Relaxed structures from a DFT study of interstitial H in amorphous In-Ga-Zn oxide (In:Ga:Zn = 2:3:1)

They can include metastable forms and reference structures, such as a clean host or a free molecule. Learned potentials proposed many of the starting structures, and made any amorphous part.

A periodic cell (Ga36HIn24O102Zn12, charge -1), relaxed in r2SCAN:
175
Lattice="13.0351 0 0 0 13.0351 0 0 0 13.0351" pbc="T T T"
Ga 8.515 4.313 0.059
O 2.112 10.194 0.134
Ga 3.492 5.61 0.232
Ga 5.476 3.309 0.308
O 11.474 6.865 0.367
O 3.502 0.842 0.462
O 5.615 7.783 0.451
O 6.726 4.623 0.558
Ga 0.147 5.976 0.671
O 8.332 10.234 0.834
O 8.456 0.058 0.945
O 4.917 10.538 0.951
In 6.758 11.667 1.01
O 12.465 4.207 1.082
O 12.037 9.573 1.093
In 0.525 11.069 1.244
O 1.912 5.255 1.341
Ga 12.046 1.083 1.422
Zn 9.863 6.597 1.45
O 8.191 7.506 1.377
O 0.797 1.554 1.492
O 9.585 4.716 1.473
In 9.956 11.583 1.619
Ga 4.811 8.878 1.741
O 11.865 12.346 1.786
In 6.436 6.316 1.948
O 5.385 2.681 2.047
O 4.367 5.694 2.092
O 5.818 0.091 2.158
Ga 4.247 1.183 2.155
Zn 7.256 1.387 2.189
In 1.158 3.468 2.196
O 3.172 8.638 2.542
O 0.187 6.797 2.571
O 11.107 2.089 2.651
In 11.096 4.173 2.777
In 2.325 6.789 2.804
In 11.852 8.377 2.802
O 6.111 8.332 2.918
In 8.24 9.108 2.868
O 2.9 2.787 3.11
O 7.228 10.983 3.148
O 1.394 11.464 3.081
Zn 4.38 4.101 3.185
O 10.148 10.118 3.168
O 10.076 7.384 3.277
O 8.246 2.426 3.398
O 9.511 12.85 3.454
O 3.739 0.36 3.733
O 7.329 5.555 3.658
Ga 9.813 1.552 3.829
O 12.972 3.978 3.845
Zn 5.307 12.152 3.942
In 2.616 10.064 4.089
O 12.634 9.629 4.212
Ga 8.161 12.031 4.331
Zn 7.203 3.741 4.399
O 0.917 1.1 4.636
Ga 2.688 1.599 4.571
O 10.188 4.794 4.622
O 2.369 5.676 4.582
O 4.58 10.472 4.559
Ga 0.621 12.307 4.577
In 8.833 6.465 4.687
Zn 5.736 8.933 4.726
O 5.298 3.819 4.827
Ga 11 10.626 4.827
O 6.79 0.008 4.993
Ga 0.608 5.255 4.974
O 7.842 8.633 4.975
O 11.898 12.239 5.115
O 2.087 8.374 5.231
O 10.578 2.024 5.489
O 9.198 11.137 5.584
Zn 12.942 2.357 5.745
O 1.838 11.37 5.701
O 5.287 7.348 5.779
O 12.733 6.609 5.858
In 0.107 8.717 6.018
Ga 9.88 3.671 6.073
In 3.287 6.939 6.15
O 2.97 2.356 6.21
O 8.053 3.691 6.203
Ga 4.348 3.598 6.314
Ga 8.163 9.821 6.348
O 0.381 4.135 6.476
O 11.318 9.732 6.462
Zn 11.147 0.321 6.563
O 8.324 6.67 6.74
O 6.609 10.796 6.718
Ga 6.326 12.681 6.733
O 4.509 12.869 6.766
Ga 3.142 11.609 6.951
Ga 6.463 6.984 7.134
O 3.446 5.014 7.155
O 12.563 1.335 7.366
Ga 12.148 5.792 7.436
O 10.748 4.545 7.493
O 3.689 10 7.732
O 5.142 2.789 7.76
O 7.179 0.792 7.859
Ga 9.502 7.468 7.925
O 0.83 8.883 7.933
O 8.969 9.291 7.938
Zn 10.49 10.705 7.889
In 7.184 3.066 7.958
O 10.055 12.57 7.955
In 1.734 4.082 8.066
O 11.293 7.34 8.112
Ga 5.495 10.123 8.098
O 6.342 8.505 8.223
In 3.754 1.314 8.27
O 5.995 5.636 8.277
O 3.428 7.324 8.261
O 2.595 12.61 8.408
O 9.224 2.333 8.504
Ga 8.796 0.563 8.705
Ga 2.475 8.81 8.829
O 1.887 2.218 8.89
O 0.27 5.417 8.857
Ga 0.303 1.28 9.006
Ga 4.192 5.753 9.007
O 5.797 11.514 9.231
In 10.735 3.429 9.271
In 12.478 8.856 9.44
O 8.784 6.971 9.552
Zn 7.656 8.824 9.607
O 11.225 10.512 9.688
O 2.932 4.544 9.794
O 7.213 3.763 9.906
Ga 2.224 11.949 10.045
O 0.518 12.741 9.957
O 12.208 2.277 10.075
O 1.938 10.164 10.058
In 7.045 5.813 10.309
O 1.614 7.724 10.304
O 8.179 0.338 10.508
O 4.052 1.646 10.459
Ga 0.568 6.222 10.511
Ga 6.935 11.851 10.585
O 4.965 6.069 10.697
O 12.064 7.326 10.811
O 7.963 10.34 10.803
Ga 3.02 3.134 11.018
O 10.918 4.51 10.979
Zn 7.255 2.282 11.053
In 10.21 6.459 11.118
O 6.697 7.923 11.108
Zn 9.829 10.406 11.073
In 12.344 11.798 11.291
O 3.415 12.158 11.444
O 3.808 9.044 11.553
O 12.862 9.706 11.578
Ga 1.705 9.054 11.708
Ga 4.874 7.562 11.787
Ga 4.638 0.571 11.911
O 1.504 2.402 11.862
O 0.577 5.139 11.944
O 9.957 8.598 11.926
In 12.482 3.32 11.978
O 8.458 5.802 11.981
O 5.957 12.2 12.097
O 10.464 11.91 12.179
In 9.537 0.809 12.346
O 8.705 2.692 12.294
O 5.98 1.827 12.402
Ga 3.789 10.669 12.521
O 3.875 3.86 12.604
Ga 11.766 8.54 12.583
In 7.884 8.561 12.649
O 0.685 12.508 12.725
O 11.447 1.607 12.788
H 2.043 7.175 12.925
Ga 1.698 0.969 13.001
O 1.158 7.606 13.012

A periodic cell (Ga36HIn24O102Zn12, charge -1), relaxed in HSE06:
175
Lattice="13.0351 0 0 0 13.0351 0 0 0 13.0351" pbc="T T T"
Ga 8.534 4.307 0.071
O 2.09 10.199 0.131
Ga 5.503 3.323 0.294
Ga 3.523 5.639 0.266
O 3.489 0.847 0.417
O 11.459 6.885 0.351
O 5.639 7.786 0.471
O 6.752 4.623 0.577
Ga 0.138 6.002 0.674
O 8.336 10.233 0.832
O 8.48 0.046 0.906
O 4.929 10.521 0.936
In 6.776 11.652 0.959
O 12.464 4.225 1.069
O 12.025 9.592 1.091
In 0.513 11.076 1.246
O 1.922 5.286 1.338
Ga 12.024 1.111 1.446
O 8.203 7.515 1.4
O 0.773 1.588 1.484
O 9.615 4.709 1.474
Zn 9.868 6.591 1.467
In 9.938 11.6 1.657
Ga 4.817 8.872 1.752
O 11.841 12.363 1.754
O 5.399 2.66 2.012
In 6.445 6.317 1.964
O 5.858 0.075 2.085
Ga 4.299 1.153 2.068
Zn 7.286 1.375 2.14
O 4.393 5.678 2.097
In 1.161 3.501 2.172
O 0.201 6.881 2.493
O 3.184 8.611 2.556
O 11.089 2.096 2.696
In 11.112 4.171 2.799
In 2.296 6.791 2.819
In 11.836 8.394 2.788
O 6.12 8.325 2.92
In 8.226 9.115 2.879
O 2.902 2.767 3.03
O 7.228 10.988 3.133
O 1.366 11.389 3.092
Zn 4.389 4.066 3.156
O 10.132 10.113 3.174
O 10.104 7.355 3.301
O 8.202 2.44 3.373
O 9.465 12.865 3.427
O 3.781 0.305 3.617
O 7.325 5.562 3.675
Ga 9.751 1.565 3.837
O 13.005 4.118 3.762
Zn 5.343 12.1 3.873
In 2.624 10.034 4.103
O 12.597 9.583 4.24
Ga 8.154 12.025 4.333
Ga 2.739 1.531 4.428
Zn 7.175 3.739 4.422
O 4.583 10.446 4.521
O 0.988 1.019 4.612
O 10.169 4.754 4.636
O 2.376 5.696 4.593
Ga 0.615 12.25 4.584
In 8.846 6.437 4.688
Zn 5.74 8.912 4.727
O 5.255 3.78 4.825
Ga 10.992 10.605 4.848
Ga 0.647 5.191 5.044
O 7.833 8.654 4.976
O 6.77 13.022 4.976
O 11.896 12.213 5.103
O 2.077 8.368 5.257
O 10.307 1.931 5.557
O 9.192 11.135 5.577
O 1.857 11.348 5.701
O 5.275 7.348 5.797
O 12.778 6.557 5.923
In 0.088 8.682 6.029
Zn 0.593 2.17 6.119
O 2.893 2.314 6.081
Ga 9.847 3.64 6.092
O 8.015 3.759 6.238
In 3.287 6.929 6.152
Ga 4.261 3.565 6.284
Ga 8.149 9.836 6.352
Zn 11.146 0.384 6.507
O 0.513 4.064 6.514
O 11.313 9.723 6.481
O 8.327 6.71 6.726
O 6.599 10.816 6.719
Ga 6.305 12.7 6.717
O 4.489 12.876 6.788
Ga 3.129 11.612 6.969
Ga 6.469 6.999 7.134
O 3.435 4.999 7.165
O 12.638 1.192 7.406
O 10.783 4.5 7.487
Ga 12.103 5.815 7.479
O 5.089 2.754 7.71
O 3.687 10.008 7.747
O 7.175 0.817 7.827
In 7.132 3.077 7.949
Ga 9.473 7.511 7.933
O 0.811 8.902 7.931
O 8.953 9.32 7.94
Zn 10.489 10.744 7.885
O 10.062 12.608 7.934
O 11.259 7.355 8.115
Ga 5.494 10.143 8.098
In 1.738 4.185 8.187
O 6.335 8.523 8.22
In 3.748 1.3 8.312
O 5.997 5.657 8.274
O 3.396 7.308 8.258
O 2.591 12.606 8.43
O 9.189 2.372 8.546
Ga 8.794 0.59 8.668
O 1.87 2.231 8.771
Ga 2.456 8.809 8.817
O 0.227 5.445 8.894
Ga 4.218 5.772 9.012
Ga 0.316 1.274 9.069
O 5.8 11.533 9.224
In 10.721 3.435 9.284
In 12.473 8.874 9.439
O 8.769 6.975 9.553
Zn 7.62 8.826 9.633
O 11.239 10.519 9.678
O 2.976 4.547 9.839
O 7.141 3.766 9.89
O 0.559 12.76 10.031
O 12.217 2.313 10.076
O 1.942 10.158 10.059
Ga 2.244 11.933 10.064
In 7.048 5.814 10.314
O 1.572 7.741 10.28
O 8.186 0.355 10.476
O 4.002 1.64 10.466
Ga 0.52 6.263 10.546
Ga 6.949 11.872 10.563
O 4.991 6.088 10.687
O 12.024 7.357 10.801
O 7.963 10.362 10.782
Zn 7.284 2.278 11.03
O 10.914 4.533 10.967
Ga 3.05 3.156 11.082
In 10.192 6.474 11.119
O 6.702 7.922 11.145
Zn 9.826 10.423 11.054
In 12.361 11.788 11.303
O 3.451 12.123 11.441
O 3.791 9.019 11.577
O 12.852 9.711 11.579
Ga 1.699 9.053 11.701
Ga 4.851 7.535 11.833
Ga 4.641 0.563 11.897
O 1.5 2.422 11.856
O 0.553 5.154 11.946
O 9.937 8.613 11.924
In 12.465 3.348 11.993
O 8.463 5.779 11.971
O 10.477 11.946 12.114
O 5.989 12.231 12.08
In 9.558 0.814 12.329
O 8.707 2.687 12.297
O 5.959 1.857 12.351
Ga 3.774 10.642 12.533
O 3.891 3.88 12.633
Ga 11.739 8.563 12.583
In 7.885 8.553 12.673
O 0.685 12.515 12.747
O 11.435 1.645 12.809
H 2.038 7.181 12.908
Ga 1.673 0.991 13.002
O 1.155 7.603 12.955

A periodic cell (Ga36HIn24O102Zn12, charge -1), relaxed in r2SCAN:
175
Lattice="13.0351 0 0 0 13.0351 0 0 0 13.0351" pbc="T T T"
O 4.16 7.378 0.04
O 1.176 12.339 0.046
Ga 1.764 1.031 0.137
O 11.393 6.919 0.25
O 3.59 0.927 0.441
Ga 5.516 3.435 0.372
O 6.905 4.638 0.355
Ga 3.563 5.639 0.431
O 5.209 10.126 0.486
Ga 0.184 6.162 0.586
O 8.389 0.136 0.887
O 8.489 10.317 0.858
O 12.525 4.332 1.021
In 6.756 11.554 0.983
O 12.257 9.73 1.163
Zn 9.832 6.647 1.343
O 8.112 7.584 1.267
In 1.212 10.561 1.284
O 1.98 5.529 1.357
Ga 4.298 8.781 1.416
O 11.786 12.49 1.373
Ga 12.022 1.251 1.46
O 0.769 1.71 1.55
O 9.587 4.753 1.481
In 9.934 11.727 1.684
O 4.746 5.183 1.774
In 6.552 6.23 1.876
O 5.521 2.584 2.036
Ga 4.368 1.119 2.111
Zn 7.269 1.355 2.091
O 5.831 12.976 2.135
In 1.204 3.674 2.166
O 2.639 9.103 2.261
O 5.718 8.139 2.44
O 0.051 6.888 2.504
O 10.964 2.166 2.629
In 11.119 4.26 2.777
In 11.784 8.502 2.779
In 8.346 9.115 2.81
O 2.908 2.789 2.997
In 2.034 7.04 3.108
O 10.226 10.158 3.136
O 7.256 10.912 3.106
O 1.378 11.461 3.147
Zn 4.441 3.996 3.221
O 9.97 7.449 3.203
H 3.785 7.029 3.315
O 8.122 2.395 3.425
O 9.424 12.882 3.476
O 3.768 0.318 3.654
O 7.284 5.528 3.656
O 12.955 4.073 3.754
Ga 9.712 1.606 3.869
Zn 5.281 12.027 3.933
In 2.575 10.08 4.226
Zn 5.613 8.63 4.349
O 12.64 9.571 4.298
O 4.592 10.284 4.308
Ga 2.634 1.529 4.377
Ga 8.088 12.013 4.35
Zn 7.148 3.712 4.454
O 0.896 1 4.616
Ga 0.541 12.229 4.61
O 10.161 4.793 4.651
O 2.2 5.524 4.689
In 8.802 6.432 4.67
O 7.67 8.537 4.768
O 5.234 3.768 4.899
Ga 10.98 10.563 4.867
O 1.995 8.26 5.147
O 11.813 12.206 5.108
O 6.667 12.889 5.075
Ga 0.513 5.024 5.176
O 9.089 10.975 5.513
O 10.342 1.977 5.566
O 5.248 7.305 5.741
O 1.769 11.327 5.799
O 12.666 6.463 5.969
O 2.801 2.243 6.068
Ga 9.841 3.677 6.137
In 3.257 6.792 6.067
In 0.021 8.576 6.086
O 8.001 3.79 6.238
Ga 7.925 9.717 6.207
Zn 0.595 2 6.254
Ga 4.175 3.468 6.31
Zn 11.1 0.395 6.54
O 11.229 9.624 6.461
O 0.358 3.878 6.609
O 8.255 6.743 6.698
O 6.404 10.656 6.684
Ga 6.215 12.573 6.866
O 4.382 12.812 6.937
Ga 6.392 6.95 7.128
Ga 2.975 11.604 7.137
O 3.361 4.905 7.176
O 12.669 0.938 7.505
O 10.708 4.522 7.575
Ga 12.017 5.85 7.598
Zn 10.236 10.731 7.716
O 7.051 0.877 7.803
O 4.987 2.726 7.775
O 8.758 9.303 7.822
O 3.626 9.992 7.805
O 9.84 12.614 7.776
Ga 9.408 7.543 7.905
In 7.013 3.217 7.957
O 0.863 8.675 7.971
O 5.987 5.488 8.15
O 3.456 7.245 8.149
In 1.657 4.12 8.221
O 11.159 7.358 8.186
Ga 5.426 10.034 8.213
In 3.687 1.234 8.429
O 6.216 8.377 8.369
O 9.102 2.418 8.544
O 2.343 12.601 8.543
Ga 8.673 0.641 8.613
Ga 2.558 8.722 8.845
O 1.822 2.184 8.887
O 0.302 5.551 8.876
Ga 4.224 5.683 8.919
O 5.98 11.57 9.08
Ga 0.259 1.19 9.198
In 10.58 3.466 9.409
O 11.094 10.563 9.402
In 12.59 9.261 9.452
O 8.726 7.083 9.579
Zn 7.604 8.822 9.637
O 2.94 4.579 9.841
O 7.123 3.821 9.948
O 12.238 2.441 10.039
O 1.751 10.102 9.991
Ga 2.004 11.911 10.207
O 0.417 12.842 10.436
O 8.124 0.386 10.463
O 4.082 1.76 10.495
In 7.128 5.834 10.45
Ga 0.71 6.373 10.493
O 2.085 7.639 10.452
Ga 6.999 11.875 10.539
O 5.018 6.171 10.56
O 12.293 7.56 10.68
O 4.466 9.402 10.655
O 8.008 10.333 10.825
Zn 9.973 10.522 10.895
Zn 7.249 2.305 11.047
O 11.05 4.687 10.955
In 10.41 6.673 11.036
Ga 3.044 3.215 11.087
O 3.488 12.226 11.256
Ga 4.906 7.797 11.371
O 6.782 7.872 11.39
O 12.84 10.03 11.626
Ga 1.606 9.002 11.672
O 10.164 8.753 11.85
Ga 4.659 0.644 11.893
O 0.702 5.256 11.916
O 8.698 5.872 11.936
O 1.565 2.443 11.966
O 8.895 2.775 12.049
In 12.576 3.439 11.953
Ga 4.233 10.683 11.988
O 5.911 12.166 12.028
O 10.347 12.007 12.063
In 12.385 12.131 12.149
In 9.555 0.866 12.313
O 5.995 1.905 12.43
O 3.953 4.066 12.535
Ga 12.03 8.632 12.649
In 8.188 8.762 12.555
O 11.577 1.615 12.702
O 2.649 9.986 12.794
O 0.785 7.875 12.942
Ga 8.708 4.343 12.969

A periodic cell (Ga36HIn24O102Zn12, charge -1), relaxed in HSE06:
175
Lattice="13.0351 0 0 0 13.0351 0 0 0 13.0351" pbc="T T T"
Ga 1.742 1.034 0.133
O 4.169 7.377 0.063
O 1.125 12.35 0.074
O 11.376 6.922 0.252
O 3.567 0.904 0.436
Ga 5.515 3.435 0.376
O 6.9 4.634 0.418
Ga 3.569 5.645 0.47
O 5.175 10.141 0.517
Ga 0.177 6.16 0.584
O 8.485 10.335 0.849
O 8.397 0.129 0.891
O 12.519 4.346 1.029
In 6.747 11.548 0.979
O 12.288 9.722 1.152
O 1.969 5.518 1.349
O 8.105 7.601 1.279
In 1.22 10.571 1.293
O 11.685 12.52 1.284
Ga 11.999 1.265 1.437
Zn 9.82 6.649 1.361
Ga 4.3 8.771 1.446
O 0.745 1.716 1.54
O 9.602 4.758 1.483
In 9.882 11.754 1.748
O 4.75 5.192 1.804
In 6.55 6.233 1.906
O 5.497 2.568 2.026
Ga 4.372 1.093 2.084
Zn 7.266 1.354 2.099
O 5.838 12.965 2.133
In 1.186 3.676 2.154
O 2.64 9.131 2.26
O 0.06 6.916 2.484
O 5.72 8.133 2.456
O 10.971 2.165 2.649
In 11.12 4.251 2.777
In 11.793 8.514 2.763
In 8.362 9.122 2.815
O 2.876 2.809 2.996
In 2.02 7.048 3.109
O 10.234 10.169 3.134
O 7.291 10.917 3.094
Zn 4.428 3.974 3.224
H 3.765 7.044 3.211
O 9.979 7.474 3.206
O 1.361 11.448 3.16
O 8.118 2.4 3.43
O 9.407 12.898 3.51
O 3.759 0.328 3.63
O 12.959 4.112 3.74
O 7.309 5.543 3.668
Ga 9.705 1.621 3.879
Zn 5.263 12.043 3.941
In 2.575 10.081 4.226
O 12.633 9.546 4.296
O 4.585 10.293 4.307
Ga 2.636 1.542 4.359
Zn 5.621 8.646 4.36
Ga 8.081 12.005 4.37
Zn 7.157 3.727 4.474
O 0.915 1 4.643
O 10.154 4.802 4.641
Ga 0.559 12.237 4.627
O 2.216 5.554 4.694
In 8.818 6.451 4.667
O 7.68 8.551 4.764
O 5.24 3.775 4.898
Ga 10.997 10.563 4.865
O 2.006 8.266 5.144
O 11.829 12.201 5.106
O 6.659 12.88 5.079
Ga 0.543 5.017 5.177
O 9.096 10.969 5.511
O 10.334 1.984 5.57
O 5.241 7.314 5.748
O 1.799 11.336 5.795
O 2.838 2.245 6.045
O 12.694 6.454 5.965
Ga 9.847 3.686 6.123
In 3.26 6.799 6.078
In 0.015 8.56 6.075
Ga 7.938 9.715 6.212
Zn 0.667 1.988 6.308
Ga 4.197 3.471 6.316
O 8.012 3.776 6.264
O 11.245 9.629 6.449
Zn 11.111 0.401 6.54
O 0.409 3.881 6.607
O 8.257 6.756 6.684
O 6.421 10.665 6.682
Ga 6.223 12.578 6.872
O 4.396 12.812 6.961
Ga 6.394 6.959 7.127
Ga 2.989 11.607 7.144
O 3.381 4.906 7.181
O 12.673 0.939 7.516
O 10.74 4.501 7.555
Ga 12.032 5.843 7.583
Zn 10.247 10.726 7.708
O 7.092 0.866 7.792
O 5.014 2.707 7.764
O 8.765 9.292 7.817
O 3.632 9.996 7.814
O 9.855 12.612 7.779
Ga 9.407 7.535 7.907
In 7.041 3.161 7.966
O 0.856 8.687 7.952
O 11.162 7.352 8.124
In 1.68 4.141 8.231
O 5.995 5.522 8.173
O 3.442 7.244 8.151
Ga 5.434 10.042 8.197
In 3.693 1.245 8.429
O 6.226 8.393 8.356
O 2.364 12.606 8.545
Ga 8.695 0.624 8.638
O 9.12 2.401 8.602
O 1.822 2.183 8.812
Ga 2.541 8.723 8.836
O 0.3 5.541 8.875
Ga 4.235 5.698 8.931
O 5.989 11.557 9.083
Ga 0.277 1.188 9.201
In 10.634 3.455 9.373
In 12.57 9.211 9.428
O 11.091 10.504 9.386
O 8.735 7.066 9.579
Zn 7.604 8.808 9.646
O 2.969 4.562 9.841
O 7.1 3.803 9.936
O 12.274 2.452 10.038
O 1.752 10.102 9.98
Ga 2.019 11.903 10.195
In 7.128 5.815 10.412
O 2.028 7.643 10.426
O 0.448 12.848 10.442
O 8.098 0.379 10.46
O 4.048 1.746 10.498
Ga 0.669 6.373 10.498
Ga 6.991 11.867 10.55
O 5.035 6.179 10.569
O 12.239 7.535 10.656
O 4.457 9.38 10.703
O 8.002 10.327 10.828
O 11.029 4.669 10.936
Zn 9.964 10.513 10.877
Zn 7.25 2.291 11.05
Ga 3.06 3.224 11.114
In 10.384 6.643 11.077
O 3.483 12.209 11.27
Ga 4.936 7.79 11.405
O 6.805 7.868 11.401
O 12.824 10.003 11.597
Ga 1.585 9.002 11.654
Ga 4.643 0.633 11.891
O 0.67 5.25 11.909
O 8.668 5.828 11.921
O 10.151 8.748 11.861
O 10.383 12.091 11.882
O 1.57 2.454 11.973
In 12.563 3.451 11.951
Ga 4.204 10.665 12.012
O 5.909 12.165 12.038
O 8.835 2.745 12.126
In 12.389 12.085 12.111
In 9.573 0.872 12.332
O 5.957 1.915 12.414
O 3.959 4.083 12.553
Ga 12.021 8.623 12.643
In 8.19 8.772 12.566
O 11.54 1.703 12.716
O 2.601 9.995 12.787
O 0.76 7.85 12.896
Ga 8.685 4.333 12.997

A periodic cell (Ga36HIn24O102Zn12, charge -1), relaxed in r2SCAN:
175
Lattice="13.0351 0 0 0 13.0351 0 0 0 13.0351" pbc="T T T"
Ga 1.727 0.989 0.002
O 4.262 7.332 0.109
O 0.736 7.725 0.101
O 2.413 9.954 0.055
Ga 5.527 3.396 0.325
O 3.539 0.905 0.4
O 6.849 4.649 0.422
Ga 12.978 5.888 0.492
O 5.157 10.077 0.506
Ga 3.508 5.668 0.6
O 12.569 4.005 0.827
O 8.335 10.248 0.814
O 8.351 0.132 0.927
H 1.074 8.09 0.933
In 6.706 11.563 0.982
O 8.174 7.449 1.223
In 0.472 10.944 1.23
Ga 12.073 1.134 1.402
O 9.607 4.713 1.446
O 1.836 5.542 1.391
Zn 9.983 6.602 1.439
O 12.023 9.395 1.41
O 0.829 1.562 1.515
Ga 4.525 8.643 1.516
In 9.911 11.689 1.56
O 11.888 12.366 1.688
O 5.489 2.634 2.013
In 1.257 3.557 2.038
O 4.63 5.459 2.039
In 6.615 6.166 1.955
Ga 4.287 1.181 2.086
Zn 7.213 1.371 2.091
O 5.768 13.029 2.083
O 12.092 6.177 2.248
O 11.026 2.148 2.53
O 5.991 8.176 2.568
O 3.097 8.605 2.63
In 11.238 4.266 2.739
In 8.246 9.068 2.796
O 2.974 2.714 2.91
O 10.02 10.252 3.045
In 11.921 8.121 3.1
O 7.171 10.938 3.105
O 1.13 11.118 3.201
Zn 4.41 4.045 3.259
In 1.644 7.183 3.271
O 9.834 7.529 3.26
O 8.146 2.397 3.368
O 9.485 12.869 3.439
O 3.698 0.236 3.582
O 0.124 3.943 3.735
Ga 9.75 1.605 3.753
O 7.289 5.498 3.752
Zn 5.308 12.073 3.873
In 2.669 10.049 4.177
Ga 2.644 1.494 4.335
Ga 8.119 12.012 4.271
Zn 7.161 3.658 4.441
O 0.904 0.954 4.54
Zn 5.69 8.764 4.476
O 4.641 10.39 4.511
O 10.225 4.765 4.608
O 2.449 5.684 4.603
Ga 10.798 10.713 4.645
Ga 0.573 12.192 4.648
In 8.852 6.392 4.694
O 5.258 3.675 4.887
O 7.676 8.676 4.897
O 11.827 9.201 4.855
O 6.735 12.983 4.974
Ga 0.78 4.995 5.066
O 11.839 12.138 5.11
O 1.987 8.391 5.327
O 10.352 1.939 5.477
O 9.166 11.081 5.542
O 1.889 11.37 5.732
O 12.922 6.434 5.838
O 5.225 7.351 5.766
O 2.769 2.348 5.944
Ga 9.865 3.633 6.044
Zn 0.582 2.088 6.097
O 8.032 3.771 6.212
Ga 4.162 3.516 6.285
In 3.234 6.959 6.253
Ga 8.054 9.812 6.313
In 0.047 8.572 6.392
Zn 11.081 0.376 6.465
O 0.452 3.957 6.565
O 8.294 6.763 6.693
Ga 6.264 12.699 6.732
O 6.582 10.835 6.788
O 4.436 12.866 6.853
Ga 6.437 7.019 7.094
Ga 3.087 11.582 7.082
O 3.395 4.977 7.191
O 12.672 0.999 7.336
Ga 12.142 5.727 7.368
O 10.772 4.466 7.455
O 12.153 10.139 7.468
O 4.986 2.77 7.75
O 11.294 7.345 7.701
O 7.064 0.892 7.821
Ga 9.531 7.543 7.826
O 9.083 9.384 7.815
O 9.898 12.664 7.83
In 7.044 3.181 7.914
O 3.686 9.994 7.868
Zn 10.514 10.894 8.028
In 1.707 4.141 8.24
O 6.089 5.59 8.205
O 1.091 8.34 8.192
O 6.409 8.533 8.234
Ga 5.497 10.144 8.188
O 3.649 7.281 8.341
In 3.778 1.224 8.434
O 9.101 2.419 8.542
O 2.506 12.563 8.524
Ga 8.685 0.647 8.65
O 1.886 2.167 8.72
O 0.25 5.487 8.851
Ga 0.319 1.224 8.992
Ga 4.301 5.64 8.965
Ga 2.701 8.711 9.107
O 5.809 11.614 9.225
In 10.641 3.463 9.28
In 12.673 9.426 9.343
O 8.857 7.105 9.503
Zn 7.73 8.83 9.596
O 3.013 4.517 9.848
O 12.26 2.382 9.925
O 7.037 3.769 9.897
O 11.296 10.964 9.933
O 1.636 10.144 10.105
Ga 2.089 11.931 10.173
O 0.521 12.904 10.208
In 7.14 5.812 10.309
Ga 0.6 6.465 10.393
O 8.158 0.366 10.485
O 4.042 1.692 10.529
O 12.221 7.707 10.549
O 5.045 6.06 10.642
Ga 6.954 11.883 10.576
O 2.021 7.649 10.68
O 4.182 9.269 10.77
O 7.978 10.354 10.768
O 11.006 4.613 10.886
Zn 7.262 2.299 11.022
In 10.399 6.614 11.011
Ga 3.106 3.22 11.148
Zn 9.85 10.546 11.074
O 6.75 7.909 11.236
Ga 4.885 7.706 11.396
O 3.464 12.124 11.374
In 12.239 12.16 11.592
In 12.57 3.345 11.814
O 0.56 5.288 11.795
O 8.615 5.814 11.817
Ga 1.473 9.056 11.806
Ga 4.667 0.577 11.919
O 1.569 2.456 11.901
O 10.05 8.76 11.867
O 12.828 10.011 12.038
O 8.836 2.773 12.102
O 5.962 12.22 12.091
Ga 3.959 10.527 12.174
In 9.49 0.871 12.367
O 5.979 1.906 12.386
O 10.309 11.951 12.377
O 11.589 1.396 12.609
In 8.083 8.644 12.576
O 3.905 4.076 12.678
Ga 11.765 8.627 12.752
O 0.922 12.408 12.811
Ga 8.663 4.375 12.978
O 11.294 6.803 12.967
